Relaxed structures: amorphous Zr63Hf22La15 oxide

A learned potential made each cell by melting and quenching, and DFT then relaxed it at 0 K.

A cell of the glass, with its volume free (Hf8La4O64Zr21), relaxed in r2SCAN+rVV10:
97
Lattice="10.6971 0 0 0 10.6971 0 0 0 10.6971" pbc="T T T"
O 5.581 3.726 0.013
Zr 8.418 6.508 0.037
Zr 6.758 1.891 0.092
O 1.399 4.194 0.161
O 10.35 9.586 0.466
O 2.658 0.376 0.825
O 10.686 1.643 0.835
O 4.304 8.851 0.805
O 7.998 0.205 0.88
O 3.41 5.867 0.858
O 5.249 0.952 1.1
Zr 1.359 5.782 1.37
O 10.025 6.141 1.462
O 3.471 3.225 1.612
O 7.257 5.856 1.612
O 8.513 8.052 1.703
O 7.618 2.474 1.939
La 6.434 9.216 1.893
O 1.556 7.821 2.08
La 5.227 5.011 2.181
Hf 10.401 8.536 2.202
Zr 9.371 1.2 2.251
Hf 3.461 1.338 2.359
O 4.661 7.169 3.097
O 10.425 10.309 3.153
O 1.574 5.242 3.341
Zr 8.306 6.345 3.331
Zr 3.074 8.466 3.318
O 7.709 0.134 3.514
O 2.442 10.408 3.451
O 4.885 0.476 3.641
Zr 6.537 1.747 3.605
O 2.124 2.201 3.701
O 4.954 3.226 3.766
O 10.066 2.079 3.944
O 7.125 7.998 3.859
O 9.863 7.639 3.978
O 6.676 5.486 4.287
Zr 2.845 3.932 4.429
Hf 0.982 0.699 4.627
O 7.598 3.102 4.618
O 1.927 7.798 4.748
O 9.493 5.204 4.806
Zr 0.643 6.365 5.022
Zr 5.596 7.159 5.044
O 4.343 8.838 4.959
O 4.357 5.331 5.236
La 8.508 9.368 5.285
Zr 9.374 3.217 5.635
Hf 5.909 3.87 5.641
Zr 4.401 0.012 5.676
O 5.934 1.654 5.795
O 1.877 5.04 5.935
O 10.57 10.189 5.893
O 3.477 2.897 5.988
O 2.466 0.43 6.144
O 0.44 2.076 6.241
O 7.676 7.399 6.381
O 6.131 9.772 6.528
O 8.524 1.504 6.619
O 10.549 7.11 6.783
O 7.455 4.499 6.886
O 5.169 6.942 7.023
Zr 3.52 5.465 7.272
Hf 8.851 5.984 7.349
O 9.941 4.244 7.402
Zr 10.212 0.676 7.479
O 5.053 4.013 7.492
Hf 6.764 0.865 7.587
O 4.498 0.67 7.747
Zr 2.834 2.004 7.67
O 8.154 9.862 7.845
O 2.576 7.114 8.04
Zr 6.48 8.239 8.057
O 2.505 3.96 8.423
Zr 0.76 7.818 8.56
O 1.049 1.453 8.745
O 10.603 9.694 8.738
O 6.823 2.51 8.798
O 7.27 6.357 8.769
Hf 6.376 4.512 8.916
O 4.815 8.699 9.023
O 9.813 6.668 9.154
O 9.139 1.21 9.295
O 4.449 5.628 9.315
O 2.428 9.516 9.519
O 6.384 0.137 9.572
La 10.314 3.454 9.595
O 3.593 1.938 9.665
Zr 8.672 9.978 9.882
Zr 4.238 10.539 9.991
O 8.258 4.478 10.098
Zr 3.489 7.453 10.083
O 7.444 8.356 10.115
Hf 3.402 3.89 10.333
O 1.452 7.1 10.329
Zr 1.035 0.183 10.376

A cell of the glass, with its volume free (Hf7La6O65Zr21), relaxed in r2SCAN+rVV10:
99
Lattice="10.9421 0 0 0 10.9421 0 0 0 10.9421" pbc="T T T"
O 0.451 0.791 0.009
O 8.661 1.121 0.316
O 9.822 8.259 0.504
Zr 2.081 3.475 0.591
Zr 10.036 10.492 0.589
La 2.877 10.6 0.637
O 7.389 4.267 0.886
La 9.432 3.1 1.112
O 1.183 5.562 1.14
O 5.034 6.817 1.119
Hf 0.713 7.666 1.126
Zr 6.696 8.38 1.051
O 2.783 7.868 1.3
O 0.862 9.642 1.447
O 3.86 3.912 1.625
Zr 5.672 4.894 1.685
O 4.936 9.203 1.811
O 5.149 1.057 1.868
O 2.424 1.602 1.931
O 0.641 3.328 2.298
O 7.541 7.142 2.292
O 7.378 10.093 2.356
O 10.258 0.621 2.511
Zr 3.983 7.473 2.932
O 0.035 7.183 3.003
Zr 4.09 2.355 3.075
Zr 0.765 5.256 3.178
Zr 5.551 10.529 3.238
Hf 0.931 1.504 3.382
O 8.497 2.28 3.42
O 9.634 5.019 3.352
O 5.359 6.08 3.42
O 5.648 3.626 3.479
O 9.365 9.031 3.606
Zr 8.601 0.135 3.727
O 2.649 6.104 3.661
Hf 8.785 7.027 3.798
O 4.017 0.579 4.198
O 2.498 2.668 4.368
O 4.542 8.918 4.361
O 1.33 10.738 4.477
O 6.782 0.408 4.714
Zr 9.088 3.539 4.803
O 10.875 2.435 4.935
Hf 0.01 9.023 4.902
O 7.753 5.16 5.009
O 1.982 8.274 4.963
Hf 5.789 4.96 5.081
O 0.955 4.932 5.23
Zr 3.092 10.014 5.343
O 7.377 7.522 5.393
O 10.042 7.266 5.506
O 9.508 10.685 5.488
Zr 2.396 6.266 5.845
O 4.48 6.255 6.022
Zr 1.547 3.055 6.168
O 5.396 3.301 6.191
O 8.116 2.406 6.272
Zr 6.262 1.396 6.54
O 4.877 10.618 6.601
O 9.443 4.601 6.844
Zr 8.612 6.502 6.805
O 0.098 9.416 6.892
O 2.625 4.505 7.084
La 5.677 8.125 7.085
O 2.309 1.47 7.336
O 2.911 9.339 7.29
O 1.507 7.003 7.449
Zr 9.233 10.443 7.5
O 0.304 3.143 7.823
O 8.082 8.663 7.755
O 7.391 0.365 7.891
O 6.918 5.949 7.889
Hf 9.005 3.018 8.045
Zr 3.706 0.13 8.301
O 5.079 1.627 8.291
O 9.903 1.2 8.422
Hf 1.218 8.778 8.414
La 4.375 3.798 8.471
O 9.785 6.826 8.527
O 7.1 3.146 8.87
La 0.553 5.268 8.89
O 4.378 7.453 9.033
Zr 0.962 1.611 9.172
O 10.228 9.665 9.302
O 1.932 10.522 9.301
O 9.21 4.335 9.672
Zr 8.793 8.15 9.656
Zr 7.268 5.043 9.796
O 2.695 4.878 10
O 4.641 10.465 9.963
O 2.84 2.108 10.07
O 1.46 7.525 10.058
La 6.602 0.864 10.202
O 0.453 3.254 10.405
O 5.287 4.927 10.405
Zr 3.555 6.658 10.53
O 7.368 6.984 10.523
O 7.594 9.624 10.602

A cell of the glass, with its volume free (Hf8La4O66Zr22), relaxed in r2SCAN+rVV10:
100
Lattice="10.8796 0 0 0 10.8796 0 0 0 10.8796" pbc="T T T"
O 9.09 2.514 0.069
O 2.493 5.716 0.106
O 4.421 0.427 0.238
O 7.206 10.618 0.304
O 0.666 3.699 0.428
O 10.635 10.434 0.403
O 4.285 7.925 0.486
O 6.207 2.478 0.576
O 8.006 4.66 0.735
O 7.308 7.366 0.781
O 5.302 5.033 1.024
O 10.04 6.138 1.129
O 3.518 2.927 1.237
Zr 9.875 4.045 1.467
O 2.304 10.134 1.467
Hf 5.906 0.545 1.575
O 0.127 1.694 1.903
Zr 2.38 1.353 2.102
Zr 3.249 8.43 2.211
O 9.389 8.561 2.172
Zr 6.639 3.936 2.337
La 3.046 4.875 2.373
O 1.764 7.172 2.365
Zr 10.547 10.34 2.432
Zr 7.628 7.917 2.766
O 6.499 9.776 2.786
O 4.173 0.72 2.901
O 8.585 3.512 3.039
O 0.237 4.749 3.045
Hf 10.773 6.822 3.014
O 6.53 1.689 3.192
O 4.346 6.955 3.227
O 6.989 5.789 3.263
O 9.135 0.375 3.527
O 5.037 3.868 3.595
O 1.202 0.339 3.696
O 2.539 2.669 3.807
O 0.209 8.82 3.975
O 8.966 6.923 4.058
O 3.381 9.19 4.051
La 10.478 2.559 4.213
Hf 7.306 0.069 4.35
Zr 4.486 2.13 4.379
O 7.783 8.986 4.939
O 0.248 6.622 5.117
Zr 4.194 7.502 5.147
Zr 1.767 9.882 5.123
Zr 7.787 5.41 5.158
O 5.704 0.726 5.557
O 9.402 4.263 5.688
Zr 9.821 8.241 5.71
O 3.289 5.789 5.841
O 8.132 1.163 5.943
O 6.002 6.536 5.918
O 2.965 0.189 6.247
O 6.772 3.889 6.192
O 2.484 8.202 6.19
O 10.798 10.172 6.169
O 5.236 8.948 6.273
O 4.387 2.676 6.446
O 10.705 2.027 6.509
Zr 1.47 6.418 6.631
O 8.482 6.781 6.577
Hf 6.994 8.136 6.889
Zr 6.507 2.05 7.035
Hf 9.549 0.499 7.14
O 1.027 4.431 7.185
O 8.589 9.435 7.32
La 2.117 2.109 7.397
La 4.859 4.834 7.377
O 0.045 7.901 7.461
Zr 4.468 10.392 7.492
Zr 9.968 3.821 7.556
O 6.366 0.164 8.182
O 8.326 2.634 8.217
O 1.726 6.364 8.644
O 1.082 0.016 8.841
O 3.688 0.97 8.797
O 0.324 2.721 8.941
O 5.771 2.945 8.904
O 6.619 8.235 8.853
O 3.656 9.187 8.868
O 4.57 6.402 9.049
O 9.411 0.153 9.122
O 3.088 3.618 9.104
Zr 10.827 9.187 9.075
O 9.985 5.138 9.231
O 7.161 5.41 9.469
Zr 7.648 9.879 9.475
Zr 1.346 4.568 9.66
Hf 2.961 7.307 9.829
O 9.173 8.332 9.869
Hf 7.488 3.37 10.031
O 1.472 8.642 10.233
Zr 2.636 10.464 10.222
Hf 4.226 2.363 10.3
Zr 8.842 6.413 10.404
Zr 10.807 1.475 10.586
Zr 5.749 6.494 10.712
O 2.033 1.444 10.843

A cell of the glass, with its volume free (Hf7La6O65Zr21), relaxed in r2SCAN+rVV10:
99
Lattice="10.8349 0 0 0 10.8349 0 0 0 10.8349" pbc="T T T"
Zr 10.416 3.577 0.164
O 9.101 2.061 0.262
O 6.849 10.427 0.295
O 3.437 5.292 0.386
O 8.789 4.937 0.495
O 1.931 7.677 0.563
O 0.737 5.25 0.716
O 2.16 0.789 0.801
Zr 4.743 6.977 0.982
O 4.516 9.012 1.057
Hf 7.121 4.346 1.427
O 9.888 7.427 1.538
O 5.162 0.871 1.719
La 2.427 2.897 1.735
O 10.756 2.943 2.146
O 6.537 7.737 2.138
Zr 6.13 9.743 2.123
O 10.575 10.776 2.134
Zr 9.246 1.419 2.222
La 2.574 9.936 2.199
Zr 1.248 6.601 2.311
O 5.649 5.465 2.376
O 7.458 2.654 2.499
O 3.325 6.93 2.645
O 8.057 10.42 2.603
Zr 9.631 9.097 2.727
O 4.342 3.361 3.041
O 0.863 8.568 3.053
O 2.04 4.792 3.199
O 8.128 4.949 3.274
Zr 4.87 1.51 3.64
O 2.778 1.208 3.713
O 4.831 10.061 3.708
Zr 4.007 5.259 3.814
Hf 6.915 6.486 3.774
O 8.365 7.833 4.053
O 0.32 6.509 4.197
O 9.358 1.927 4.428
La 0.153 4.156 4.534
O 6.586 1.45 4.629
Zr 7.681 3.261 4.632
O 5.128 6.96 4.584
O 2.501 9.651 4.73
O 9.918 9.724 4.767
O 6.036 4.551 4.895
Hf 0.878 8.328 5.092
Hf 4.345 8.713 5.309
O 2.587 7.331 5.604
O 6.422 9.307 5.628
O 0.875 2.09 5.728
Zr 2.499 0.714 5.785
O 4.296 1.848 5.798
O 3.505 4.667 5.759
O 9.014 4.542 5.931
Hf 8.312 8.715 5.878
Hf 10.092 0.722 5.998
O 0.831 10.351 6.509
O 7.068 2.838 6.622
Zr 5.131 3.601 6.586
O 10.308 7.728 6.596
O 0.714 4.891 6.813
O 7.734 7.086 6.849
O 3.915 10.135 6.821
La 6.1 0.462 6.909
Zr 3.217 6.17 7.159
O 4.65 7.656 7.171
O 8.728 10.289 7.172
Zr 9.642 5.843 7.358
O 9.966 1.872 7.647
O 2.321 1.685 7.787
Zr 0.792 3.09 7.853
O 5.188 5.278 7.915
O 5.216 2.765 8.428
O 2.25 7.541 8.413
O 6.209 9.166 8.41
Zr 6.399 6.944 8.535
La 0.355 9.067 8.52
La 8.026 3.118 8.727
O 2.746 4.817 8.726
Zr 3.984 9.087 8.726
O 8.119 5.68 8.799
O 10.173 4.153 8.941
O 7.196 0.947 9.035
O 10.671 6.741 9.253
O 2.234 10.022 9.332
O 4.506 0.203 9.403
Zr 7.794 9.848 9.495
Hf 2.641 1.129 9.73
O 4.555 7.392 9.74
Zr 4.644 4.302 9.806
O 1.16 2.662 9.977
Zr 1.855 6.233 10.07
O 7.417 7.821 10.127
O 9.563 9.126 10.091
Zr 5.729 1.277 10.591
Zr 9.143 6.904 10.585
O 3.909 2.532 10.651
O 6.467 3.164 10.718
O 6.024 5.591 10.678

A cell of the glass, with its volume free (Hf8La4O66Zr22), relaxed in r2SCAN+rVV10:
100
Lattice="10.9197 0 0 0 10.9197 0 0 0 10.9197" pbc="T T T"
O 3.602 1.416 0.004
O 6.837 8.028 0.036
Zr 5.023 9.049 0.024
O 8.057 10.535 0.124
Zr 10.092 0.652 0.165
O 6.364 1.741 0.287
Zr 8.787 8.591 0.566
O 9.912 3.971 0.828
Hf 10.677 6.102 0.78
Hf 1.76 8.843 0.789
Zr 7.811 3.322 0.926
O 0.98 10.757 0.853
O 4.435 3.764 1.135
O 6.882 5.216 1.098
O 4.133 7.541 1.152
O 5.5 10.326 1.541
Zr 4.616 1.828 1.612
O 10.784 8.281 1.566
O 9.065 1.48 1.77
Zr 4.956 5.675 1.763
Zr 7.392 0.264 2.044
O 0.899 5.307 2.231
O 9.159 6.704 2.274
O 1.068 2.143 2.377
O 8.363 9.393 2.44
O 2.685 9.538 2.386
O 6.523 2.166 2.549
Zr 10.686 3.521 2.789
Zr 1.777 0.351 2.919
O 8.542 3.942 2.861
O 6.127 6.997 2.902
O 3.781 1.051 3.341
O 3.629 5.235 3.297
Zr 7.692 5.858 3.414
La 4.759 8.74 3.499
O 6.076 4.519 3.558
Zr 9.858 8.478 3.699
O 0.073 10.343 3.756
O 7.414 0.476 4.115
Zr 1.832 6.008 4.052
Zr 7.536 2.695 4.249
O 2.927 7.666 4.255
O 9.849 2.364 4.452
O 0.302 4.579 4.548
O 0.381 7.478 4.549
O 8.377 7.328 4.748
Hf 4.627 4.56 5.028
O 1.883 0.509 5.053
O 4.158 9.869 5.336
O 3.235 2.934 5.436
O 8.113 4.555 5.389
Zr 10.829 0.714 5.545
O 5.858 2.864 5.45
Zr 3.971 1.007 5.625
O 2.821 5.448 5.811
O 5.531 6.291 5.807
O 9.424 9.925 5.763
La 1.95 8.952 5.944
Hf 10.029 3.873 6.04
O 6.558 9.05 6.09
Zr 7.57 10.892 6.079
O 8.116 1.972 6.222
Zr 7.356 7.211 6.55
O 0.497 2.474 6.56
O 5.698 0.489 6.72
Zr 2.143 3.795 6.944
Hf 6.944 3.589 7.158
O 0.415 5.01 7.246
O 4.855 4.25 7.269
O 0.39 10.749 7.324
O 3.53 7.99 7.41
Hf 4.956 9.518 7.401
O 3.293 10.852 7.37
O 9.003 3.713 7.791
Zr 4.617 6.271 7.8
O 8.751 7.77 7.818
O 0.606 8.084 7.803
O 7.018 5.561 7.886
Zr 9.905 9.387 8.006
O 8.247 10.754 8.113
O 5.94 7.807 8.264
O 2.732 2.571 8.376
O 2.814 5.338 8.523
O 6.336 2.413 8.616
Zr 1.128 6.381 8.704
La 2.12 0.512 9.248
O 5.54 10.294 9.316
Hf 7.05 0.762 9.483
Hf 9.886 3.503 9.536
La 4.383 3.444 9.662
O 0.201 1.873 9.876
O 0.1 5.111 9.875
O 5.159 5.75 9.89
Zr 7.175 6.184 9.899
O 8.026 4.341 10.052
O 10.159 9.668 10.059
O 8.665 1.955 10.178
O 3.078 9.384 10.292
O 9.126 6.867 10.518
O 1.291 7.109 10.681
